Relaxed structures: Ti4InN3

The amount of P in Ti4InN3 was varied, by putting it in place of one N atom (site 2 of 2) in cells of 64 and 16 atoms. In each cell the atoms and the lattice relaxed.

Ti4InN3 (P63/mmc), relaxed in LDA (Quantum ESPRESSO):
{"group": "P6_3/mmc", "cell": {"a": 2.979, "c": 23.499}, "sites": [["In", "2c", "1/3", "2/3", 0.25], ["N", "2a", 0, 0, 0], ["N", "4f", "1/3", "2/3", 0.6031], ["Ti", "4e", 0, 0, 0.1493], ["Ti", "4f", "1/3", "2/3", 0.0521]]}

Ti4InN3 (P63/mmc), relaxed in BEEF-vdW (VASP):
{"group": "P6_3/mmc", "cell": {"a": 3.042, "c": 24.044}, "sites": [["In", "2c", "1/3", "2/3", 0.25], ["N", "2a", 0, 0, 0], ["N", "4f", "1/3", "2/3", 0.6026], ["Ti", "4e", 0, 0, 0.1489], ["Ti", "4f", "1/3", "2/3", 0.052]]}

Ti4InN3 (P63/mmc), relaxed in r2SCAN+D3(BJ)-ATM (our DFT code):
{"group": "P6_3/mmc", "cell": {"a": 3.013, "c": 23.83}, "sites": [["In", "2c", "1/3", "2/3", 0.25], ["N", "2a", 0, 0, 0], ["N", "4f", "1/3", "2/3", 0.6027], ["Ti", "4e", 0, 0, 0.1493], ["Ti", "4f", "1/3", "2/3", 0.0521]]}

Ti4InN3 (P63/mmc), relaxed in HSE06 (our DFT code):
{"group": "P6_3/mmc", "cell": {"a": 3.007, "c": 23.764}, "sites": [["In", "2c", "1/3", "2/3", 0.25], ["N", "2a", 0, 0, 0], ["N", "4f", "1/3", "2/3", 0.6024], ["Ti", "4e", 0, 0, 0.1489], ["Ti", "4f", "1/3", "2/3", 0.0524]]}

Ti4InN3 (P63/mmc), relaxed in LC-ωPBE (our DFT code):
{"group": "P6_3/mmc", "cell": {"a": 2.972, "c": 23.574}, "sites": [["In", "2c", "1/3", "2/3", 0.25], ["N", "2a", 0, 0, 0], ["N", "4f", "1/3", "2/3", 0.6021], ["Ti", "4e", 0, 0, 0.1508], ["Ti", "4f", "1/3", "2/3", 0.0536]]}

P substituting for N (site 2 of 2) in Ti4InN3 (P63/mmc), 4.17% P, relaxed in r2SCAN (our DFT code) (doubtful: differences from other cells or methods may come from unequal k-meshes, smearings or other settings):
{"group": "P3m1", "cell": {"a": 6.093, "c": 23.926}, "sites": [["In", "1a", 0, 0, 0.2487], ["In", "1c", "2/3", "1/3", 0.7566], ["In", "3d", 0.1674, 0.3349, 0.7519], ["In", "3d", 0.5, 0, 0.2488], ["N", "1a", 0, 0, 0.8996], ["N", "1b", "1/3", "2/3", 0.0011], ["N", "1b", "1/3", "2/3", 0.4967], ["N", "1c", "2/3", "1/3", 0.1027], ["N", "1c", "2/3", "1/3", 0.3948], ["N", "3d", 0.0022, 0.5011, 0.6015], ["N", "3d", 0.1665, 0.3329, 0.3952], ["N", "3d", "1/6", 0.3333, 0.1027], ["N", "3d", 0.3333, 0.1667, 0.001], ["N", "3d", 0.3358, 0.1679, 0.4973], ["N", "3d", 0.5001, 0.0002, 0.8992], ["P", "1a", 0, 0, 0.6082], ["Ti", "1a", 0, 0, 0.0528], ["Ti", "1a", 0, 0, 0.4459], ["Ti", "1b", "1/3", "2/3", 0.1486], ["Ti", "1b", "1/3", "2/3", 0.3493], ["Ti", "1b", "1/3", "2/3", 0.6485], ["Ti", "1b", "1/3", "2/3", 0.8535], ["Ti", "1c", "2/3", "1/3", 0.5505], ["Ti", "1c", "2/3", "1/3", 0.9491], ["Ti", "3d", 0.0001, 0.5, 0.0527], ["Ti", "3d", 0.1667, 0.3333, 0.9493], ["Ti", "3d", 0.1722, 0.3445, 0.5484], ["Ti", "3d", 0.332, 0.166, 0.8536], ["Ti", "3d", 0.3327, 0.1664, 0.349], ["Ti", "3d", 0.3332, 0.1666, 0.1485], ["Ti", "3d", 0.3686, 0.1843, 0.6532], ["Ti", "3d", 0.5013, 0.0026, 0.4453]]}

P substituting for N (site 2 of 2) in Ti4InN3 (P63/mmc), 4.17% P, relaxed in PBEsol (our DFT code) (doubtful: differences from other cells or methods may come from unequal k-meshes, smearings or other settings):
{"group": "P3m1", "cell": {"a": 6.053, "c": 23.747}, "sites": [["In", "1a", 0, 0, 0.2487], ["In", "1c", "2/3", "1/3", 0.7566], ["In", "3d", 0.1673, 0.3345, 0.7519], ["In", "3d", 0.5, 0, 0.2488], ["N", "1a", 0, 0, 0.8993], ["N", "1b", "1/3", "2/3", 0.0011], ["N", "1b", "1/3", "2/3", 0.4964], ["N", "1c", "2/3", "1/3", 0.103], ["N", "1c", "2/3", "1/3", 0.3945], ["N", "3d", 0.0021, 0.501, 0.6018], ["N", "3d", 0.1665, 0.333, 0.395], ["N", "3d", 0.1667, 0.3333, 0.103], ["N", "3d", 0.3333, 0.1667, 0.001], ["N", "3d", 0.3358, 0.1679, 0.4975], ["N", "3d", 0.5001, 0.0002, 0.8989], ["P", "1a", 0, 0, 0.6081], ["Ti", "1a", 0, 0, 0.0527], ["Ti", "1a", 0, 0, 0.446], ["Ti", "1b", "1/3", "2/3", 0.1485], ["Ti", "1b", "1/3", "2/3", 0.3495], ["Ti", "1b", "1/3", "2/3", 0.6483], ["Ti", "1b", "1/3", "2/3", 0.8537], ["Ti", "1c", "2/3", "1/3", 0.5505], ["Ti", "1c", "2/3", "1/3", 0.9492], ["Ti", "3d", 0, 0.5, 0.0527], ["Ti", "3d", 0.1667, 0.3334, 0.9494], ["Ti", "3d", 0.1728, 0.3455, 0.5482], ["Ti", "3d", 0.3322, 0.1661, 0.8538], ["Ti", "3d", 0.3326, 0.1663, 0.3492], ["Ti", "3d", 0.3332, 0.1666, 0.1484], ["Ti", "3d", 0.3688, 0.1844, 0.6532], ["Ti", "3d", 0.5013, 0.0027, 0.4454]]}

P substituting for N (site 2 of 2) in Ti4InN3 (P63/mmc), 4.17% P, relaxed in BEEF-vdW (VASP) (doubtful: differences from other cells or methods may come from unequal k-meshes, smearings or other settings):
{"group": "P3m1", "cell": {"a": 6.134, "c": 24.068}, "sites": [["In", "1a", 0, 0, 0.2487], ["In", "1c", "2/3", "1/3", 0.7567], ["In", "3d", 0.1673, 0.3346, 0.7518], ["In", "3d", 0.5, 0, 0.2488], ["N", "1a", 0, 0, 0.8996], ["N", "1b", "1/3", "2/3", 0.0011], ["N", "1b", "1/3", "2/3", 0.4965], ["N", "1c", "2/3", "1/3", 0.1027], ["N", "1c", "2/3", "1/3", 0.3948], ["N", "3d", 0.0022, 0.5011, 0.6015], ["N", "3d", 0.1665, 0.333, 0.3953], ["N", "3d", 0.1667, 0.3333, 0.1027], ["N", "3d", 0.3333, 0.1667, 0.001], ["N", "3d", 0.3357, 0.1679, 0.4974], ["N", "3d", 0.5001, 0.0002, 0.8992], ["P", "1a", 0, 0, 0.6079], ["Ti", "1a", 0, 0, 0.0526], ["Ti", "1a", 0, 0, 0.4461], ["Ti", "1b", "1/3", "2/3", 0.1483], ["Ti", "1b", "1/3", "2/3", 0.3497], ["Ti", "1b", "1/3", "2/3", 0.6482], ["Ti", "1b", "1/3", "2/3", 0.8538], ["Ti", "1c", "2/3", "1/3", 0.5504], ["Ti", "1c", "2/3", "1/3", 0.9492], ["Ti", "3d", 0.0001, 0.5, 0.0526], ["Ti", "3d", 0.1667, 0.3334, 0.9494], ["Ti", "3d", 0.1724, 0.3449, 0.5482], ["Ti", "3d", 0.332, 0.166, 0.8539], ["Ti", "3d", 0.3326, 0.1663, 0.3494], ["Ti", "3d", 0.3332, 0.1666, 0.1482], ["Ti", "3d", 0.3687, 0.1844, 0.6529], ["Ti", "3d", 0.5014, 0.0027, 0.4455]]}

P substituting for N (site 2 of 2) in Ti4InN3 (P63/mmc), 4.17% P, relaxed in r2SCAN+D3(BJ)-ATM (our DFT code) (doubtful: differences from other cells or methods may come from unequal k-meshes, smearings or other settings):
{"group": "P3m1", "cell": {"a": 6.077, "c": 23.844}, "sites": [["In", "1a", 0, 0, 0.2487], ["In", "1c", "2/3", "1/3", 0.7565], ["In", "3d", 0, 0.5, 0.2488], ["In", "3d", 0.1674, 0.3349, 0.7519], ["N", "1a", 0, 0, 0.8995], ["N", "1b", "1/3", "2/3", 0.001], ["N", "1b", "1/3", "2/3", 0.4966], ["N", "1c", "2/3", "1/3", 0.1028], ["N", "1c", "2/3", "1/3", 0.3947], ["N", "3d", 0.0022, 0.5011, 0.6016], ["N", "3d", 0.1665, 0.333, 0.3952], ["N", "3d", 0.1667, 0.3333, 0.1028], ["N", "3d", 0.3333, 0.1667, 0.001], ["N", "3d", 0.3358, 0.1679, 0.4974], ["N", "3d", 0.5001, 0.0002, 0.8991], ["P", "1a", 0, 0, 0.6083], ["Ti", "1a", 0, 0, 0.0528], ["Ti", "1a", 0, 0, 0.4459], ["Ti", "1b", "1/3", "2/3", 0.1487], ["Ti", "1b", "1/3", "2/3", 0.3492], ["Ti", "1b", "1/3", "2/3", 0.6487], ["Ti", "1b", "1/3", "2/3", 0.8533], ["Ti", "1c", "2/3", "1/3", 0.5505], ["Ti", "1c", "2/3", "1/3", 0.9491], ["Ti", "3d", 0.0001, 0.5, 0.0527], ["Ti", "3d", 0.1667, 0.3334, 0.9492], ["Ti", "3d", 0.1722, 0.3444, 0.5484], ["Ti", "3d", 0.332, 0.166, 0.8534], ["Ti", "3d", 0.3328, 0.1664, 0.3489], ["Ti", "3d", 0.3332, 0.1666, 0.1487], ["Ti", "3d", 0.3683, 0.1841, 0.6533], ["Ti", "3d", 0.5013, 0.0027, 0.4454]]}

P substituting for N (site 2 of 2) in Ti4InN3 (P63/mmc), 4.17% P, relaxed in HSE06 (our DFT code):
{"group": "P3m1", "cell": {"a": 6.059, "c": 23.815}, "sites": [["In", "1a", 0, 0, 0.2488], ["In", "1c", "2/3", "1/3", 0.7567], ["In", "3d", 0.0001, 0.5, 0.2488], ["In", "3d", 0.1674, 0.3349, 0.7517], ["N", "1a", 0, 0, 0.8998], ["N", "1b", "1/3", "2/3", 0.001], ["N", "1b", "1/3", "2/3", 0.4967], ["N", "1c", "2/3", "1/3", 0.1026], ["N", "1c", "2/3", "1/3", 0.395], ["N", "3d", 0.0018, 0.5009, 0.6013], ["N", "3d", 0.1665, 0.333, 0.3955], ["N", "3d", 0.1667, 0.3333, 0.1025], ["N", "3d", 0.3334, 0.1667, 0.001], ["N", "3d", 0.3357, 0.1679, 0.4973], ["N", "3d", 0.5001, 0.0001, 0.8994], ["P", "1a", 0, 0, 0.6081], ["Ti", "1a", 0, 0, 0.0528], ["Ti", "1a", 0, 0, 0.4458], ["Ti", "1b", "1/3", "2/3", 0.1483], ["Ti", "1b", "1/3", "2/3", 0.3496], ["Ti", "1b", "1/3", "2/3", 0.6483], ["Ti", "1b", "1/3", "2/3", 0.8537], ["Ti", "1c", "2/3", "1/3", 0.5508], ["Ti", "1c", "2/3", "1/3", 0.949], ["Ti", "3d", 0, 0.5, 0.0528], ["Ti", "3d", 0.1667, 0.3334, 0.9492], ["Ti", "3d", 0.1722, 0.3444, 0.5486], ["Ti", "3d", 0.3318, 0.1659, 0.8539], ["Ti", "3d", 0.3329, 0.1664, 0.3493], ["Ti", "3d", 0.3332, 0.1666, 0.1482], ["Ti", "3d", 0.3679, 0.1839, 0.6528], ["Ti", "3d", 0.5015, 0.003, 0.4453]]}

P substituting for N (site 2 of 2) in Ti4InN3 (P63/mmc), 4.17% P, relaxed in LC-ωPBE (our DFT code):
{"group": "P3m1", "cell": {"a": 5.985, "c": 23.645}, "sites": [["In", "1a", 0, 0, 0.249], ["In", "1c", "2/3", "1/3", 0.7558], ["In", "3d", 0.0001, 0.5001, 0.2492], ["In", "3d", 0.1678, 0.3356, 0.751], ["N", "1a", 0, 0, 0.8998], ["N", "1b", "1/3", "2/3", 0.0002], ["N", "1b", "1/3", "2/3", 0.4969], ["N", "1c", "2/3", "1/3", 0.102], ["N", "1c", "2/3", "1/3", 0.3959], ["N", "3d", 0.0007, 0.5003, 0.6008], ["N", "3d", 0.1666, 0.3331, 0.3964], ["N", "3d", 0.1666, 0.3333, 0.1021], ["N", "3d", 0.3334, 0.1667, 0.0002], ["N", "3d", 0.3359, 0.1679, 0.497], ["N", "3d", 0.5001, 0.0001, 0.8995], ["P", "1a", 0, 0, 0.6095], ["Ti", "1a", 0, 0, 0.0542], ["Ti", "1a", 0, 0, 0.4441], ["Ti", "1b", "1/3", "2/3", 0.1509], ["Ti", "1b", "1/3", "2/3", 0.3484], ["Ti", "1b", "1/3", "2/3", 0.651], ["Ti", "1b", "1/3", "2/3", 0.8519], ["Ti", "1c", "2/3", "1/3", 0.5532], ["Ti", "1c", "2/3", "1/3", 0.947], ["Ti", "3d", 0.1665, 0.333, 0.9473], ["Ti", "3d", 0.1705, 0.3409, 0.5503], ["Ti", "3d", 0.3312, 0.1656, 0.8516], ["Ti", "3d", 0.3325, 0.1663, 0.348], ["Ti", "3d", 0.3336, 0.1668, 0.1509], ["Ti", "3d", 0.3651, 0.1825, 0.6543], ["Ti", "3d", 0.5001, 0.0002, 0.0541], ["Ti", "3d", 0.5011, 0.0023, 0.4441]]}

P substituting for N (site 2 of 2) in Ti4InN3 (P63/mmc), 16.7% P, relaxed in r2SCAN (our DFT code):
16
Lattice="3.0814 0 0 -1.5407 2.6686 0 0 0 24.4545" pbc="T T T"
N 0 0 0.116
Ti 0 1.779 1.338
N 1.541 0.89 2.536
Ti 0 0 3.618
In 0 1.779 6.012
Ti 0 0 8.414
N 1.541 0.89 9.465
Ti 0 1.779 10.696
N 0 0 11.916
Ti 1.541 0.89 13.079
P 0 1.779 14.726
Ti 0 0 16.279
In 1.541 0.89 18.665
Ti 0 0 21.069
N 0 1.779 22.143
Ti 1.541 0.89 23.337

P substituting for N (site 2 of 2) in Ti4InN3 (P63/mmc), 16.7% P, relaxed in PBEsol (our DFT code):
16
Lattice="3.0566 0 0 -1.5283 2.6471 0 0 0 24.3153" pbc="T T T"
N 0 0 0.121
Ti 0 1.765 1.332
N 1.528 0.882 2.528
Ti 0 0 3.596
In 0 1.765 5.975
Ti 0 0 8.365
N 1.528 0.882 9.397
Ti 0 1.765 10.628
N 0 0 11.839
Ti 1.528 0.882 12.976
P 0 1.765 14.636
Ti 0 0 16.206
In 1.528 0.882 18.571
Ti 0 0 20.962
N 0 1.765 22.02
Ti 1.528 0.882 23.213

P substituting for N (site 2 of 2) in Ti4InN3 (P63/mmc), 16.7% P, relaxed in LDA (Quantum ESPRESSO):
16
Lattice="3.033 0 0 -1.5165 2.6266 0 0 0 24.0786" pbc="T T T"
N 0 0 0.119
Ti 0 1.751 1.321
N 1.516 0.876 2.51
Ti 0 0 3.568
In 0 1.751 5.918
Ti 0 0 8.277
N 1.516 0.876 9.3
Ti 0 1.751 10.523
N 0 0 11.724
Ti 1.516 0.876 12.851
P 0 1.751 14.5
Ti 0 0 16.056
In 1.516 0.876 18.39
Ti 0 0 20.75
N 0 1.751 21.799
Ti 1.516 0.876 22.985

P substituting for N (site 2 of 2) in Ti4InN3 (P63/mmc), 16.7% P, relaxed in BEEF-vdW (VASP):
16
Lattice="3.0991 0 0 -1.5495 2.6839 0 0 0 24.6182" pbc="T T T"
N 0 0 0.118
Ti 0 1.789 1.344
N 1.55 0.895 2.553
Ti 0 0 3.635
In 0 1.789 6.053
Ti 0 0 8.479
N 1.55 0.895 9.528
Ti 0 1.789 10.772
N 0 0 11.997
Ti 1.55 0.895 13.159
P 0 1.789 14.815
Ti 0 0 16.383
In 1.55 0.895 18.791
Ti 0 0 21.219
N 0 1.789 22.292
Ti 1.55 0.895 23.498

P substituting for N (site 2 of 2) in Ti4InN3 (P63/mmc), 16.7% P, relaxed in r2SCAN+D3(BJ)-ATM (our DFT code):
16
Lattice="3.0716 0 0 -1.5358 2.66 0 0 0 24.3863" pbc="T T T"
N 0 0 0.116
Ti 0 1.773 1.333
N 1.536 0.887 2.53
Ti 0 0 3.612
In 0 1.773 5.995
Ti 0 0 8.386
N 1.536 0.887 9.438
Ti 0 1.773 10.665
N 0 0 11.884
Ti 1.536 0.887 13.043
P 0 1.773 14.687
Ti 0 0 16.24
In 1.536 0.887 18.613
Ti 0 0 21.005
N 0 1.773 22.079
Ti 1.536 0.887 23.272

P substituting for N (site 2 of 2) in Ti4InN3 (P63/mmc), 16.7% P, relaxed in HSE06 (our DFT code):
16
Lattice="3.0673 0 0 -1.5337 2.6564 0 0 0 24.2872" pbc="T T T"
N 0 0 0.112
Ti 0 1.771 1.331
N 1.534 0.885 2.507
Ti 0 0 3.585
In 0 1.771 5.969
Ti 0 0 8.36
N 1.534 0.885 9.42
Ti 0 1.771 10.621
N 0 0 11.841
Ti 1.534 0.885 13.021
P 0 1.771 14.633
Ti 0 0 16.146
In 1.534 0.885 18.526
Ti 0 0 20.924
N 0 1.771 21.993
Ti 1.534 0.885 23.166
